Relaxed surfaces of BaLiP (P63/mmc)

Miller indices refer to the conventional cell with roughly a = 4.5 Å, c = 8.6 Å. A slab's termination, or an adsorbate's site, needn't be the most stable one. Unless it was free, the lattice is the bulk crystal's, which may come from another functional.

A (10-11) slab (16 Ba, 16 Li and 16 P atoms), relaxed in r2SCAN:
48
Lattice="9.0346 0 0 2.2586 9.5588 0 0 0 30.0778" pbc="T T F"
Ba 9.07 0.216 8.126
Li 4.596 6.991 8.494
Li 8.925 7.167 8.477
P 2.246 6.795 9.31
Li 4.513 0.286 9.467
P 6.775 6.751 9.492
Ba 4.542 3.823 9.708
Ba 9.025 4.121 9.704
P 6.877 1.532 9.884
P 2.175 1.564 9.887
Li 9.039 1.036 11.243
Ba 4.591 8.134 11.569
Ba 8.965 8.143 11.617
Li 2.282 5.567 11.685
Li 6.762 5.533 11.768
P 9.037 4.911 12.829
P 4.52 4.95 12.856
Ba 2.389 2.341 13.145
Ba 6.65 2.323 13.17
P 2.262 9.491 13.624
P 6.776 9.358 13.762
Li 4.518 8.882 14.846
Ba 2.225 6.361 14.992
Li 9.028 9.007 14.961
Li 9.041 3.706 15.116
Ba 6.81 6.352 15.086
Li 4.517 3.831 15.231
P 2.259 3.356 16.315
P 6.772 3.222 16.454
Ba 4.387 0.813 16.933
Ba 9.16 0.831 16.908
P 4.515 7.763 17.222
P 9.032 7.802 17.249
Li 2.273 7.18 18.31
Li 6.752 7.146 18.393
Ba 4.444 4.579 18.508
Ba 9.104 4.571 18.461
Li 6.771 2.118 18.835
P 4.601 1.59 20.191
P 8.933 1.622 20.194
Ba 9.044 8.592 20.374
Ba 4.493 8.89 20.37
Li 2.263 2.868 20.611
P 2.259 5.962 20.586
P 6.789 5.919 20.768
Li 9.144 5.546 21.601
Li 4.439 5.722 21.584
Ba 6.741 2.938 21.952

A (10-11) slab (8 Ba, 8 Li and 8 P atoms), relaxed in r2SCAN with the first 9 atoms held:
24
Lattice="4.5173 0 0 2.2586 9.5588 0 0 0 29.7803" pbc="T T F"
P 4.517 4.901 12.957
Ba 2.259 2.378 13.254
P 2.259 9.413 13.552
Li 4.517 8.88 14.741
Ba 2.259 6.357 15.039
Li 4.517 3.833 15.336
P 2.259 3.3 16.526
Ba 4.517 0.777 16.824
P 4.517 7.812 17.121
Ba 4.517 0.039 8.107
Li 4.517 6.797 8.268
P 2.259 6.603 9.347
Ba 4.517 3.984 9.787
P 2.259 1.447 9.918
Li 4.517 0.914 11.265
Ba 4.517 7.972 11.57
Li 2.259 5.488 11.819
Li 2.259 7.389 18.38
Ba 4.517 4.732 18.703
Li 2.259 2.246 19.098
P 4.517 1.46 19.802
Ba 4.517 8.822 20.547
P 2.259 6.273 20.664
Li 4.517 5.669 21.759

A (10-12) slab (10 Ba, 10 Li and 10 P atoms), relaxed in r2SCAN:
30
Lattice="4.5173 0 0 0 11.7168 0 0 0 28.4187" pbc="T T F"
Li 0 6.235 7.952
Ba 0 2.982 8.123
P 2.259 0.817 8.285
Ba 2.259 9.291 8.558
P 2.259 5.865 8.78
Li 0 11.658 8.951
Li 2.259 3.877 10.606
P 0 9.752 10.765
Ba 0 6.4 11.252
Ba 2.259 0.674 11.392
P 0 3.137 11.76
Li 2.259 8.897 11.798
P 2.259 7.247 13.7
Li 0 1.411 13.774
Ba 2.259 3.88 14.209
Ba 0 9.738 14.209
Li 0 6.348 14.645
P 2.259 0.513 14.719
Li 2.259 10.579 16.62
P 0 4.622 16.658
Ba 2.259 7.085 17.027
Ba 0 1.359 17.166
P 0 9.724 17.654
Li 2.259 3.882 17.812
Li 0 7.818 19.468
P 2.259 1.895 19.639
Ba 2.259 10.186 19.86
P 2.259 6.942 20.134
Ba 0 4.777 20.296
Li 0 1.525 20.467

A (0001) slab (8 Ba, 8 Li and 8 P atoms), relaxed in r2SCAN:
24
Lattice="4.5173 0 0 0 7.8242 0 0 0 33.2431" pbc="T T F"
Ba 0 7.597 8.338
Li 0 2.917 9.616
P 2.259 1.195 9.869
Li 2.259 6.332 10.278
P 0 5.304 10.384
Ba 2.259 3.781 12.203
Ba 0 0.074 12.341
Li 0 5.21 14.288
P 2.259 6.528 14.39
P 0 2.607 14.506
Li 2.259 1.302 14.578
Ba 2.259 3.983 16.583
Ba 0 7.753 16.66
P 2.259 1.305 18.738
Li 0 2.61 18.665
P 0 5.209 18.853
Li 2.259 6.526 18.956
Ba 2.259 3.838 20.902
Ba 0 0.131 21.04
P 2.259 6.432 22.859
Li 0 5.404 22.965
P 0 2.717 23.374
Li 2.259 0.995 23.628
Ba 2.259 4.139 24.905

A (10-13) slab (20 Ba, 20 Li and 20 P atoms), relaxed in r2SCAN with the first 22 atoms held:
60
Lattice="9.0346 0 0 2.2586 14.6221 0 0 0 27.4671" pbc="T T F"
P 4.517 8.596 11.595
P 9.035 8.596 11.595
Li 2.259 7.549 12.372
Li 6.776 7.549 12.372
Ba 2.259 10.943 12.567
Ba 6.776 10.943 12.567
Li 2.259 14.337 12.761
Li 6.776 14.337 12.761
P 4.517 13.29 13.539
P 9.035 13.29 13.539
Ba 2.259 2.062 13.734
Ba 6.776 2.062 13.734
P 2.259 5.456 13.928
P 6.776 5.456 13.928
Li 4.517 4.409 14.706
Li 9.035 4.409 14.706
Ba 4.517 7.803 14.9
Ba 9.035 7.803 14.9
Li 4.517 11.197 15.095
Li 9.035 11.197 15.095
P 2.259 10.15 15.873
P 6.776 10.15 15.873
Ba 9.035 2.954 8.103
Li 4.517 4.825 8.113
Li 9.034 5.993 8.28
P 2.165 5.122 8.92
P 6.869 5.116 8.918
Ba 2.324 8.538 9.283
Ba 6.709 8.532 9.282
P 6.774 11.737 9.585
P 2.261 11.771 9.589
Li 9.037 10.803 9.966
Li 4.514 10.857 9.992
Ba 4.55 13.997 10.161
Ba 9.005 13.978 10.161
Li 2.453 2.868 10.316
Li 6.581 2.86 10.314
P 9.034 1.817 10.984
P 4.516 1.856 11.339
Ba 4.518 5.221 11.432
Ba 9.034 5.19 11.504
Ba 2.257 13.526 16.035
Ba 6.777 13.556 15.963
P 9.036 2.268 16.128
P 4.518 2.307 16.483
Li 2.064 1.256 17.151
Li 6.971 1.264 17.154
Ba 2.226 4.749 17.306
Ba 6.806 4.768 17.306
Li 2.262 7.889 17.475
Li 6.773 7.943 17.501
P 4.515 6.975 17.878
P 9.036 7.009 17.882
Ba 4.452 10.208 18.184
Ba 9.102 10.214 18.185
P 4.611 13.624 18.547
P 8.941 13.63 18.549
Li 6.777 12.754 19.187
Ba 4.517 1.17 19.364
Li 2.259 13.921 19.354
